Relaxed structures from a DFT study of P on Se's site in free-standing monolayer 1T-SnSe2

They can include metastable forms and reference structures, such as a clean host or a free molecule. Learned potentials proposed many of the starting structures, and made any amorphous part.

A slab (PSe71Sn36, charge +1), relaxed in HSE06:
108
Lattice="22.9362 0 0 -11.4681 19.8634 0 0 0 19" pbc="T T F"
Se 0.001 4.404 7.616
Se 4.034 4.537 7.578
Se 18.904 4.537 7.577
Se -1.952 7.764 7.711
Se 1.952 7.763 7.712
Se 5.718 1.081 7.843
Se 9.547 1.097 7.83
Se 13.389 1.097 7.829
Se 17.22 1.08 7.841
Se 7.697 4.398 7.782
Se 11.468 4.413 7.817
Se 15.24 4.399 7.78
Se 9.58 7.735 7.815
Se 13.357 7.735 7.815
Se 5.782 7.78 7.756
Se 17.155 7.78 7.756
Se -3.837 11.053 7.805
Se 0 11.061 7.781
Se 3.837 11.052 7.805
Se 7.662 11.051 7.842
Se 15.274 11.052 7.842
Se -1.912 14.362 7.836
Se 1.912 14.361 7.836
Se 0 17.646 7.837
Se 1.761 1.096 7.882
Se 21.167 1.09 7.874
Se 11.468 11.038 7.87
Se 9.55 14.34 7.939
Se 13.385 14.341 7.94
Se -5.756 14.371 7.891
Se 5.755 14.369 7.891
Se -3.85 17.655 7.873
Se 3.849 17.654 7.872
Se -7.705 17.617 8.006
Se 7.704 17.615 8.005
Se 11.468 17.673 8.244
Sn 2.161 3.551 9.009
Sn 20.778 3.55 9.008
P -0.008 1.474 9.247
Sn 0 6.66 9.232
Sn 5.809 3.319 9.329
Sn 17.129 3.319 9.326
Sn 3.874 6.704 9.271
Sn 19.063 6.704 9.27
Sn -1.91 9.951 9.33
Sn 1.909 9.95 9.33
Sn 7.679 0 9.411
Sn 15.257 -0.001 9.409
Sn 9.579 3.313 9.39
Sn 13.358 3.313 9.389
Sn 7.669 6.627 9.353
Sn 11.468 6.615 9.391
Sn 15.268 6.627 9.352
Sn -5.741 9.941 9.376
Sn 5.741 9.941 9.376
Sn 9.559 9.915 9.416
Sn 13.378 9.915 9.416
Sn -3.812 13.242 9.405
Sn 3.811 13.242 9.405
Sn 0 13.252 9.383
Sn -1.9 16.554 9.414
Sn 1.9 16.554 9.413
Sn 0 19.861 9.397
Sn 3.887 0 9.537
Sn 19.049 -0.002 9.533
Sn -7.617 13.191 9.456
Sn 7.616 13.19 9.455
Sn 11.468 13.19 9.497
Sn -5.701 16.542 9.488
Sn 5.7 16.541 9.487
Sn 9.472 16.385 9.617
Sn 13.464 16.386 9.618
Sn 11.467 19.135 10.361
Se -1.931 5.489 10.777
Se 1.93 5.489 10.777
Se 3.707 2.367 10.855
Se 19.232 2.363 10.852
Se 5.701 5.521 10.864
Se 9.555 5.517 10.947
Se 13.382 5.517 10.946
Se 17.235 5.52 10.862
Se -3.806 8.808 10.902
Se 0 8.809 10.867
Se 3.805 8.808 10.903
Se 7.633 8.813 10.948
Se 15.304 8.813 10.947
Se -1.895 12.118 10.941
Se 1.894 12.118 10.941
Se 7.633 2.219 10.953
Se 11.469 2.218 10.966
Se 15.306 2.219 10.951
Se 11.468 8.805 10.971
Se -5.704 12.097 10.988
Se 5.704 12.096 10.988
Se 9.531 12.093 11.022
Se 13.406 12.093 11.022
Se -3.79 15.444 11.007
Se 0 15.441 10.973
Se 3.789 15.444 11.006
Se -5.665 18.78 11.05
Se -1.905 18.767 10.978
Se 1.906 18.767 10.978
Se 5.666 18.78 11.047
Se -7.555 15.344 11.103
Se 7.554 15.343 11.102
Se 11.468 15.383 11.156
Se -9.278 18.598 11.423
Se 9.273 18.597 11.42

A slab (PSe71Sn36, net moment 1 μB), relaxed in HSE06:
108
Lattice="22.9362 0 0 -11.4681 19.8634 0 0 0 19" pbc="T T F"
Se 1.941 1.082 7.925
Se 5.746 1.103 7.939
Se 9.561 1.103 7.94
Se 13.378 1.102 7.946
Se 20.991 1.083 7.932
Se -0.003 4.448 7.922
Se 3.835 4.42 7.933
Se 7.649 4.415 7.938
Se 11.469 4.414 7.941
Se 15.287 4.414 7.945
Se 19.097 4.42 7.939
Se -1.92 7.733 7.933
Se 1.918 7.734 7.932
Se 5.737 7.726 7.936
Se 9.557 7.725 7.938
Se 13.378 7.724 7.939
Se 17.197 7.725 7.937
Se -3.825 11.038 7.931
Se 0.001 11.039 7.929
Se 3.825 11.04 7.934
Se 7.647 11.037 7.939
Se 11.467 11.036 7.941
Se 15.288 11.035 7.936
Se -5.734 14.345 7.936
Se -1.911 14.347 7.932
Se 1.913 14.348 7.936
Se 5.734 14.346 7.945
Se 9.556 14.344 7.948
Se 13.378 14.343 7.944
Se -7.641 17.645 7.942
Se 11.466 17.637 7.944
Se -3.82 17.656 7.936
Se 0.002 17.658 7.939
Se 3.822 17.656 7.946
Se 17.19 1.103 7.951
Se 7.64 17.646 7.952
Sn 7.65 -0.002 9.501
Sn 11.468 -0.001 9.505
Sn 15.286 -0.002 9.512
Sn 19.11 -0.002 9.509
Sn 1.956 3.337 9.486
Sn 5.75 3.306 9.506
Sn 9.56 3.309 9.502
Sn 13.374 3.309 9.508
Sn 17.185 3.306 9.516
Sn 20.977 3.339 9.489
Sn -3.827 6.638 9.505
Sn 0 6.625 9.489
Sn 3.826 6.637 9.502
Sn 7.647 6.622 9.5
Sn 11.467 6.622 9.502
Sn 15.288 6.623 9.504
Sn -5.735 9.936 9.496
Sn -1.912 9.936 9.491
Sn 1.912 9.936 9.492
Sn 5.734 9.935 9.498
Sn 9.557 9.931 9.502
Sn 13.378 9.931 9.501
Sn -7.642 13.239 9.501
Sn -3.822 13.243 9.494
Sn 0 13.243 9.492
Sn 3.822 13.242 9.501
Sn 7.641 13.239 9.508
Sn 11.468 13.239 9.508
Sn -9.544 16.54 9.513
Sn 9.544 16.54 9.52
Sn -5.73 16.55 9.5
Sn -1.91 16.552 9.496
Sn 1.91 16.552 9.502
Sn 5.73 16.55 9.512
Sn 11.468 19.808 9.491
Sn -7.642 19.861 9.497
P -0.001 2.207 10.738
Se 3.847 2.205 11.064
Se 7.658 2.207 11.067
Se 11.466 2.207 11.069
Se 15.276 2.209 11.076
Se 19.09 2.207 11.072
Se -1.92 5.544 11.063
Se 1.92 5.542 11.06
Se 5.735 5.519 11.06
Se 9.557 5.518 11.063
Se 13.377 5.52 11.066
Se 17.2 5.522 11.065
Se -3.828 8.842 11.061
Se 0 8.832 11.052
Se 3.827 8.839 11.061
Se 7.645 8.829 11.062
Se 11.468 8.828 11.064
Se 15.291 8.831 11.062
Se -5.731 12.139 11.06
Se -1.91 12.14 11.055
Se 1.909 12.139 11.058
Se 5.731 12.136 11.066
Se 9.556 12.135 11.068
Se 13.382 12.136 11.065
Se -7.636 15.437 11.069
Se -3.819 15.447 11.06
Se -0.002 15.447 11.06
Se 3.817 15.446 11.068
Se 7.638 15.436 11.078
Se 11.47 15.445 11.071
Se -9.54 18.741 11.069
Se 9.544 18.741 11.075
Se -5.73 18.758 11.061
Se -1.911 18.757 11.064
Se 1.907 18.757 11.07
Se 5.73 18.758 11.073

A slab (PSe71Sn36, net moment 1 μB), relaxed in HSE06:
108
Lattice="22.9362 0 0 -11.4681 19.8634 0 0 0 19" pbc="T T F"
Se 2.21 1.138 7.743
Se 20.842 1.199 7.652
Se 18.928 4.57 7.849
Se 7.598 17.597 7.926
Se 11.485 17.662 7.921
Se 5.844 1.123 8.045
Se 13.382 1.107 8.048
Se 17.173 1.112 7.969
Se 15.24 4.459 8.023
Se 3.788 17.632 8.023
Se 9.597 1.103 8.068
Se 11.471 4.445 8.069
Se 7.679 4.458 8.077
Se -1.882 7.691 8.141
Se 5.706 7.694 8.144
Se 9.559 7.751 8.099
Se 13.369 7.769 8.092
Se 17.177 7.792 8.094
Se 3.796 10.978 8.128
Se 7.631 11.037 8.097
Se 11.477 11.079 8.106
Se 15.285 11.089 8.141
Se -1.911 14.306 8.13
Se 1.891 14.3 8.096
Se 5.703 14.29 8.051
Se 9.568 14.369 8.069
Se 13.393 14.351 8.093
Se -3.806 17.645 8.105
Se 0.003 17.64 8.078
Se -7.582 17.672 8.099
Se 0.07 4.247 8.211
Se 3.759 4.383 8.206
Se 1.897 7.633 8.196
Se -3.811 11.032 8.16
Se -0.003 10.991 8.154
Se -5.728 14.342 8.157
Sn -0.002 0.209 8.766
Sn 20.765 3.444 9.218
Sn 17.14 3.318 9.523
Sn 7.609 19.793 9.464
Sn 7.701 0.002 9.65
Sn 3.936 0.055 9.559
Sn 5.835 3.341 9.649
Sn 9.604 3.32 9.636
Sn 13.381 3.321 9.623
Sn -3.86 6.692 9.635
Sn 15.27 6.654 9.634
Sn 7.626 13.246 9.632
Sn -9.547 16.544 9.594
Sn 1.905 16.532 9.629
Sn 5.71 16.531 9.57
Sn 9.5 16.597 9.593
Sn 3.802 19.842 9.58
Sn 0.016 19.855 9.632
Sn 11.471 6.65 9.654
Sn 7.665 6.65 9.674
Sn -1.906 9.911 9.721
Sn 1.901 9.885 9.729
Sn 5.726 9.911 9.682
Sn -5.752 9.97 9.713
Sn 9.559 9.963 9.665
Sn 13.371 9.971 9.682
Sn -3.813 13.241 9.719
Sn 0 13.218 9.693
Sn 3.809 13.212 9.654
Sn -7.642 13.277 9.72
Sn 11.456 13.285 9.664
Sn -1.9 16.541 9.669
Sn -5.706 16.565 9.704
Sn 0.009 6.543 9.762
Sn 3.823 6.562 9.769
Sn 2.042 3.098 9.855
P 0.546 1.147 11.023
Se 19.236 2.21 10.96
Se 9.487 18.81 10.973
Se 15.345 2.204 11.148
Se -1.99 5.392 11.123
Se 17.203 5.487 11.139
Se 5.723 18.791 11.101
Se 7.756 2.216 11.206
Se 11.522 2.205 11.198
Se 9.588 5.531 11.213
Se 13.392 5.53 11.197
Se 7.658 8.85 11.24
Se 11.474 8.846 11.231
Se 15.272 8.827 11.243
Se 5.725 12.13 11.218
Se 9.553 12.193 11.216
Se 13.361 12.189 11.247
Se 0.019 15.441 11.228
Se 3.82 15.446 11.181
Se 7.62 15.451 11.156
Se 11.428 15.539 11.178
Se -5.703 18.79 11.21
Se -1.88 18.771 11.218
Se 1.922 18.758 11.18
Se 4.128 2.184 11.277
Se 1.883 5.395 11.332
Se 5.807 5.527 11.263
Se -3.836 8.808 11.268
Se -0.02 8.769 11.297
Se 3.822 8.786 11.284
Se -1.903 12.123 11.276
Se 1.913 12.124 11.254
Se -5.747 12.17 11.289
Se -3.81 15.449 11.266
Se -7.653 15.508 11.268
Se -9.485 19.314 11.348

A slab (PSe71Sn36, charge -1), relaxed in HSE06:
108
Lattice="22.9362 0 0 -11.4681 19.8634 0 0 0 19" pbc="T T F"
Se 1.964 1.073 7.892
Se 20.973 1.073 7.89
Se 0 4.475 7.89
Se 5.751 1.103 7.969
Se 9.559 1.103 7.972
Se 13.376 1.103 7.97
Se 17.185 1.104 7.965
Se 3.786 4.392 8.011
Se 7.632 4.412 7.987
Se 11.468 4.413 7.978
Se 15.304 4.413 7.985
Se 19.151 4.393 8.01
Se -1.92 7.739 7.966
Se 1.92 7.739 7.966
Se 5.726 7.714 7.985
Se 9.553 7.722 7.981
Se 13.383 7.723 7.981
Se 17.21 7.715 7.986
Se -3.824 11.039 7.972
Se -0.001 11.041 7.963
Se 3.823 11.038 7.969
Se 7.645 11.036 7.977
Se 11.468 11.04 7.981
Se 15.292 11.037 7.98
Se -5.732 14.344 7.974
Se -1.913 14.346 7.966
Se 1.911 14.346 7.964
Se 5.732 14.344 7.969
Se 9.562 14.359 7.985
Se 13.375 14.359 7.988
Se -7.637 17.642 7.97
Se 7.637 17.642 7.965
Se -3.818 17.654 7.967
Se -0.001 17.657 7.965
Se 3.817 17.653 7.962
Se 11.469 17.699 8.012
Sn 3.8 0.013 9.514
Sn 7.637 0.002 9.533
Sn 11.468 0.002 9.53
Sn 15.299 0.001 9.528
Sn 19.136 0.013 9.51
Sn 0 0.099 9.535
Sn -1.826 3.262 9.534
Sn 1.825 3.262 9.535
Sn 9.549 3.307 9.538
Sn 13.387 3.307 9.536
Sn 0 6.596 9.51
Sn 7.633 6.614 9.545
Sn 11.468 6.62 9.538
Sn 15.303 6.614 9.545
Sn -5.728 9.927 9.538
Sn -1.909 9.924 9.53
Sn 1.908 9.924 9.529
Sn 5.727 9.927 9.535
Sn 9.556 9.932 9.537
Sn 13.38 9.933 9.539
Sn -3.824 13.242 9.532
Sn 0 13.24 9.523
Sn 3.824 13.242 9.528
Sn -7.646 13.25 9.539
Sn 7.646 13.251 9.535
Sn 11.468 13.256 9.546
Sn -5.74 16.56 9.534
Sn -1.914 16.554 9.525
Sn 1.914 16.554 9.522
Sn 5.739 16.559 9.528
Sn 5.706 3.297 9.554
Sn 17.229 3.297 9.551
Sn -3.797 6.604 9.552
Sn 3.798 6.604 9.552
Sn -9.559 16.584 9.555
Sn 9.559 16.584 9.552
P -0.001 2.208 10.996
Se 3.835 2.185 11.101
Se 7.654 2.208 11.1
Se 11.468 2.207 11.095
Se 15.282 2.207 11.097
Se 19.1 2.184 11.098
Se -1.898 5.54 11.099
Se 1.898 5.54 11.1
Se 5.732 5.517 11.109
Se 9.559 5.518 11.099
Se 13.377 5.517 11.099
Se 17.204 5.516 11.109
Se -3.827 8.835 11.099
Se 0 8.828 11.079
Se 3.827 8.836 11.097
Se 7.646 8.83 11.098
Se 11.468 8.828 11.099
Se 15.29 8.83 11.1
Se -5.734 12.138 11.096
Se -1.91 12.14 11.088
Se 1.911 12.141 11.086
Se 5.734 12.139 11.093
Se 9.555 12.137 11.098
Se 13.38 12.137 11.1
Se -7.642 15.442 11.101
Se -3.82 15.449 11.09
Se 0.001 15.449 11.084
Se 3.821 15.449 11.086
Se 7.64 15.442 11.097
Se 11.467 15.451 11.11
Se -9.532 18.76 11.102
Se -5.734 18.76 11.083
Se -1.909 18.759 11.089
Se 1.91 18.759 11.086
Se 5.734 18.76 11.078
Se 9.53 18.76 11.099

A slab (PSe71Sn36, charge +2, net moment 1 μB), relaxed in rev-vdW-DF2:
108
Lattice="23.0873 0 0 -11.5437 19.9942 0 0 0 19" pbc="T T F"
Se 0 4.477 7.504
Se 4.068 4.569 7.488
Se 19.02 4.569 7.487
Se -1.964 7.842 7.626
Se 1.964 7.842 7.626
Se 7.745 4.421 7.728
Se 15.342 4.421 7.727
Se 5.829 7.843 7.689
Se 17.258 7.843 7.688
Se 0 11.158 7.742
Se 1.768 1.065 7.848
Se 5.698 1.064 7.834
Se 9.603 1.096 7.812
Se 13.484 1.096 7.812
Se 17.39 1.064 7.833
Se 21.321 1.065 7.847
Se 11.544 4.432 7.774
Se 9.642 7.784 7.76
Se 13.445 7.785 7.76
Se 7.717 11.136 7.81
Se 11.544 11.114 7.836
Se 15.371 11.136 7.81
Se -3.871 11.152 7.769
Se 3.871 11.152 7.769
Se -1.935 14.469 7.832
Se 1.935 14.469 7.832
Se 0 17.766 7.84
Se 9.626 14.443 7.942
Se 13.462 14.443 7.942
Se -5.802 14.481 7.892
Se 5.802 14.481 7.892
Se -3.892 17.768 7.885
Se 3.892 17.768 7.884
Se -7.777 17.754 8.042
Se 7.777 17.754 8.042
Se 11.544 17.807 8.284
Sn 2.161 3.583 8.922
Sn 20.927 3.583 8.921
P 0.001 1.491 9.249
Sn 0 6.748 9.165
Sn -3.897 6.757 9.217
Sn 3.897 6.756 9.218
Sn 5.836 3.345 9.306
Sn 17.251 3.345 9.305
Sn 7.717 6.669 9.325
Sn 15.371 6.669 9.324
Sn -1.925 10.035 9.318
Sn 1.926 10.035 9.318
Sn 9.638 3.335 9.389
Sn 13.45 3.335 9.388
Sn 11.544 6.655 9.376
Sn -5.779 10.007 9.368
Sn 5.779 10.007 9.369
Sn 9.62 9.971 9.411
Sn 13.467 9.971 9.411
Sn -3.839 13.333 9.437
Sn 0 13.347 9.408
Sn 3.84 13.333 9.437
Sn -3.819 19.991 9.445
Sn 0 19.99 9.426
Sn 3.82 19.991 9.444
Sn 7.669 13.268 9.485
Sn 11.544 13.254 9.52
Sn 15.419 13.268 9.485
Sn -1.913 16.664 9.461
Sn 1.914 16.664 9.46
Sn -5.739 16.643 9.553
Sn 5.74 16.643 9.553
Sn -7.636 19.979 9.603
Sn 7.636 19.979 9.602
Sn 9.545 16.475 9.681
Sn 13.543 16.474 9.681
Sn 11.544 19.278 10.439
Se -1.903 5.517 10.734
Se 1.903 5.517 10.735
Se 3.667 2.379 10.859
Se 19.422 2.379 10.858
Se 5.72 5.558 10.868
Se 17.368 5.558 10.868
Se -3.818 8.848 10.916
Se 3.819 8.848 10.917
Se 0 8.859 10.876
Se 7.656 2.243 10.992
Se 11.544 2.233 11.012
Se 15.432 2.243 10.991
Se 9.604 5.555 10.971
Se 13.484 5.555 10.97
Se 7.673 8.852 10.973
Se 11.544 8.851 11.002
Se 15.415 8.852 10.973
Se -5.736 12.159 11.044
Se -1.907 12.191 10.995
Se 1.908 12.191 10.995
Se 5.736 12.159 11.044
Se 9.597 12.153 11.079
Se 13.491 12.153 11.079
Se -3.811 15.535 11.094
Se 0 15.539 11.052
Se 3.811 15.535 11.094
Se -5.711 18.908 11.145
Se -1.918 18.897 11.053
Se 1.919 18.897 11.053
Se 5.712 18.908 11.145
Se -7.607 15.427 11.194
Se 7.607 15.427 11.194
Se 11.544 15.454 11.244
Se -9.322 18.72 11.513
Se 9.323 18.72 11.513

A slab (PSe71Sn36, charge +1), relaxed in rev-vdW-DF2:
108
Lattice="23.0873 0 0 -11.5437 19.9942 0 0 0 19" pbc="T T F"
Se 21.001 1.178 7.617
Se 2.245 1.108 7.717
Se 19.046 4.595 7.759
Se 11.561 17.578 7.819
Se 17.273 1.127 7.942
Se -0.019 4.498 7.947
Se 15.309 4.479 7.977
Se -1.895 7.823 8.035
Se 13.442 7.795 8.039
Se 17.286 7.856 8.007
Se 11.534 11.095 8.036
Se 9.602 14.401 7.998
Se 13.503 14.432 8.024
Se 7.692 17.755 8.002
Se 9.641 1.114 8.127
Se 13.463 1.122 8.08
Se 5.869 1.15 8.088
Se 7.675 4.461 8.132
Se 11.516 4.453 8.082
Se 1.959 7.793 8.104
Se 5.753 7.752 8.139
Se 9.6 7.775 8.09
Se -3.843 11.15 8.091
Se 0.034 11.146 8.104
Se 3.845 11.12 8.115
Se 7.679 11.096 8.079
Se 15.396 11.142 8.064
Se 5.769 14.449 8.081
Se -5.747 14.462 8.114
Se -1.906 14.469 8.128
Se 1.937 14.463 8.124
Se -7.657 17.782 8.093
Se -3.811 17.8 8.136
Se 0.015 17.793 8.135
Se 3.864 17.786 8.084
Se 3.783 4.421 8.226
Sn 0.072 0.073 8.499
Sn 20.97 3.568 9.141
Sn 19.203 0.022 9.468
Sn 17.26 3.385 9.486
Sn 3.951 0.051 9.617
Sn 15.376 6.699 9.606
Sn -3.871 6.773 9.567
Sn 11.554 13.299 9.607
Sn -9.579 16.618 9.613
Sn 9.625 16.601 9.562
Sn 7.734 0.017 9.743
Sn 11.555 0.021 9.729
Sn 15.384 0.019 9.654
Sn 9.63 3.349 9.721
Sn 5.793 3.354 9.75
Sn 13.456 3.357 9.656
Sn 0.021 6.689 9.66
Sn 7.69 6.674 9.737
Sn 11.535 6.68 9.675
Sn -5.776 10.04 9.671
Sn -1.911 10.031 9.681
Sn 1.925 10.008 9.719
Sn 5.769 9.998 9.714
Sn 9.613 9.993 9.672
Sn 13.469 10.005 9.653
Sn -7.677 13.337 9.684
Sn 0.013 13.347 9.726
Sn 3.849 13.332 9.715
Sn 7.689 13.316 9.658
Sn -3.826 13.35 9.72
Sn -5.735 16.667 9.734
Sn -1.905 16.678 9.743
Sn 1.932 16.678 9.726
Sn 5.764 16.66 9.674
Sn 3.84 6.671 9.77
Sn 1.914 3.316 9.881
P -0.015 0.157 11.045
Se 19.516 2.257 10.952
Se -1.984 5.465 11.088
Se 17.353 5.544 11.138
Se 15.493 2.263 11.207
Se 13.5 5.575 11.246
Se 15.401 8.885 11.247
Se 9.635 12.246 11.244
Se 13.463 12.234 11.249
Se 11.549 15.548 11.166
Se 7.735 15.598 11.236
Se 5.865 18.951 11.209
Se 7.733 2.241 11.336
Se 11.61 2.249 11.313
Se 9.647 5.583 11.315
Se -3.867 8.881 11.258
Se -0.026 8.885 11.287
Se 3.854 8.915 11.331
Se 7.717 8.913 11.312
Se 11.555 8.908 11.266
Se -5.774 12.236 11.302
Se -1.92 12.23 11.315
Se 1.933 12.232 11.326
Se 5.798 12.259 11.303
Se -7.731 15.566 11.298
Se -3.829 15.553 11.34
Se 0.02 15.566 11.337
Se 3.883 15.58 11.31
Se -9.693 18.838 11.341
Se 9.64 18.838 11.266
Se -5.804 18.889 11.312
Se -1.904 18.899 11.349
Se 1.975 18.92 11.311
Se 4.017 2.092 11.375
Se 5.775 5.559 11.362
Se 1.874 5.702 11.383

A slab (PSe71Sn36, net moment 1 μB), relaxed in rev-vdW-DF2:
108
Lattice="23.0873 0 0 -11.5437 19.9942 0 0 0 19" pbc="T T F"
Se 1.969 1.086 7.879
Se 5.787 1.11 7.915
Se 9.623 1.109 7.916
Se 13.465 1.109 7.917
Se 17.302 1.11 7.916
Se 21.121 1.089 7.883
Se 3.86 4.45 7.91
Se 7.698 4.445 7.915
Se 11.543 4.443 7.915
Se 15.389 4.445 7.915
Se -0.002 4.49 7.884
Se 19.225 4.451 7.91
Se -1.93 7.787 7.917
Se 1.929 7.787 7.916
Se 5.774 7.776 7.915
Se 9.62 7.776 7.914
Se 13.467 7.776 7.914
Se 17.313 7.777 7.916
Se -3.848 11.11 7.917
Se 0 11.11 7.917
Se 3.847 11.111 7.917
Se 7.696 11.108 7.915
Se 11.543 11.108 7.914
Se 15.391 11.108 7.915
Se -5.769 14.438 7.917
Se -1.923 14.44 7.917
Se 1.923 14.44 7.916
Se 5.769 14.439 7.916
Se 9.62 14.438 7.915
Se 13.467 14.438 7.915
Se -7.688 17.76 7.915
Se -3.845 17.771 7.916
Se 0 17.772 7.916
Se 3.846 17.772 7.916
Se 7.688 17.761 7.916
Se 11.544 17.759 7.91
Sn 11.544 -0.001 9.516
Sn 5.786 3.326 9.52
Sn 9.623 3.331 9.515
Sn 13.463 3.331 9.516
Sn 17.3 3.327 9.521
Sn 1.962 3.351 9.484
Sn 21.122 3.355 9.485
Sn -3.851 6.68 9.522
Sn 0 6.668 9.51
Sn 3.85 6.679 9.521
Sn 7.697 6.666 9.515
Sn 11.543 6.666 9.515
Sn 15.389 6.666 9.516
Sn -5.773 10.001 9.517
Sn -1.924 10.001 9.519
Sn 1.924 10.001 9.519
Sn 5.772 10.001 9.516
Sn 9.62 9.997 9.515
Sn 13.467 9.997 9.515
Sn -7.693 13.327 9.516
Sn -3.847 13.329 9.517
Sn 0 13.33 9.516
Sn 3.847 13.329 9.517
Sn 7.693 13.327 9.516
Sn 11.544 13.328 9.516
Sn -9.608 16.653 9.521
Sn -5.768 16.659 9.518
Sn -1.923 16.661 9.515
Sn 1.923 16.661 9.516
Sn 5.768 16.659 9.518
Sn 9.608 16.653 9.521
Sn -7.692 19.992 9.507
Sn -3.843 19.992 9.518
Sn 3.844 19.992 9.519
Sn 7.693 19.992 9.509
Sn 11.546 19.953 9.483
P -0.001 2.222 10.773
Se 3.866 2.217 11.109
Se 7.708 2.224 11.119
Se 11.543 2.221 11.117
Se 15.379 2.224 11.12
Se 19.222 2.219 11.11
Se -1.93 5.57 11.11
Se 1.929 5.569 11.109
Se 5.772 5.553 11.114
Se 9.621 5.554 11.114
Se 13.466 5.554 11.114
Se 17.315 5.554 11.114
Se -3.856 8.896 11.121
Se 0 8.888 11.115
Se 3.856 8.895 11.119
Se 7.696 8.887 11.114
Se 11.543 8.886 11.114
Se 15.39 8.888 11.115
Se -5.772 12.219 11.118
Se -1.924 12.221 11.118
Se 1.924 12.221 11.118
Se 5.772 12.219 11.117
Se 9.619 12.218 11.114
Se 13.468 12.218 11.115
Se -7.692 15.54 11.12
Se 7.692 15.54 11.119
Se -3.845 15.55 11.118
Se 0 15.551 11.117
Se 3.846 15.55 11.117
Se 11.544 15.552 11.114
Se -9.607 18.871 11.109
Se -5.77 18.882 11.114
Se -1.922 18.882 11.117
Se 1.922 18.882 11.117
Se 5.77 18.882 11.115
Se 9.609 18.872 11.108

A slab (PSe71Sn36, charge -1), relaxed in rev-vdW-DF2:
108
Lattice="23.0873 0 0 -11.5437 19.9942 0 0 0 19" pbc="T T F"
Se 1.975 1.081 7.852
Se 5.786 1.113 7.926
Se 9.622 1.111 7.928
Se 13.466 1.111 7.93
Se 17.301 1.113 7.93
Se 21.112 1.083 7.856
Se 7.681 4.443 7.943
Se 11.544 4.442 7.937
Se 15.406 4.443 7.946
Se -0.002 4.502 7.855
Se -1.934 7.787 7.929
Se 1.932 7.787 7.926
Se 5.764 7.763 7.943
Se 9.615 7.773 7.939
Se 13.472 7.773 7.94
Se 17.323 7.763 7.946
Se -3.849 11.11 7.929
Se -0.001 11.111 7.92
Se 3.848 11.11 7.928
Se 7.695 11.109 7.936
Se 11.544 11.114 7.94
Se 15.393 11.109 7.936
Se -5.771 14.439 7.929
Se -1.925 14.44 7.921
Se 1.924 14.44 7.921
Se 5.77 14.439 7.929
Se 9.627 14.454 7.945
Se 13.46 14.453 7.944
Se -7.691 17.758 7.927
Se -3.845 17.771 7.92
Se 0 17.773 7.921
Se 3.845 17.772 7.922
Se 7.69 17.759 7.928
Se 3.808 4.42 7.97
Se 19.28 4.42 7.976
Se 11.543 17.819 7.972
Sn 3.824 0.014 9.508
Sn 7.687 0.002 9.525
Sn 11.543 0.002 9.524
Sn 15.4 0.002 9.527
Sn 19.263 0.014 9.511
Sn 0 0.096 9.535
Sn -1.841 3.284 9.541
Sn 1.841 3.284 9.534
Sn 5.744 3.32 9.55
Sn 9.612 3.329 9.532
Sn 13.475 3.329 9.533
Sn 0 6.638 9.51
Sn 3.823 6.647 9.549
Sn 7.684 6.658 9.541
Sn 11.543 6.664 9.534
Sn 15.403 6.658 9.544
Sn -5.766 9.992 9.532
Sn -1.922 9.989 9.526
Sn 1.921 9.989 9.524
Sn 5.765 9.992 9.531
Sn 9.619 9.998 9.534
Sn 13.468 9.998 9.534
Sn -7.697 13.337 9.532
Sn -3.85 13.329 9.524
Sn 0 13.326 9.516
Sn 3.849 13.329 9.523
Sn 7.697 13.338 9.532
Sn 11.543 13.343 9.543
Sn -5.778 16.669 9.526
Sn -1.927 16.664 9.516
Sn 1.927 16.664 9.517
Sn 5.778 16.669 9.526
Sn 17.343 3.32 9.554
Sn -3.824 6.647 9.553
Sn -9.623 16.692 9.551
Sn 9.623 16.692 9.552
P 0.002 2.221 11.031
Se 3.859 2.199 11.136
Se 7.704 2.224 11.131
Se 11.543 2.221 11.127
Se 15.382 2.224 11.134
Se 19.228 2.198 11.141
Se -1.909 5.576 11.14
Se 1.91 5.575 11.137
Se 5.769 5.553 11.144
Se 9.622 5.554 11.132
Se 13.464 5.554 11.134
Se 17.317 5.553 11.148
Se -3.854 8.893 11.133
Se 0 8.884 11.114
Se 3.854 8.892 11.131
Se 7.696 8.889 11.132
Se 11.543 8.886 11.133
Se 15.39 8.89 11.134
Se -5.771 12.219 11.127
Se -1.923 12.221 11.119
Se 1.923 12.22 11.118
Se 5.77 12.219 11.126
Se 9.617 12.216 11.133
Se 13.469 12.217 11.133
Se -7.694 15.543 11.132
Se 3.845 15.55 11.119
Se 7.693 15.542 11.133
Se -3.846 15.55 11.119
Se 0 15.551 11.114
Se 11.544 15.554 11.145
Se -9.594 18.885 11.137
Se -5.775 18.885 11.113
Se -1.923 18.882 11.119
Se 1.922 18.882 11.12
Se 5.774 18.884 11.115
Se 9.595 18.885 11.139
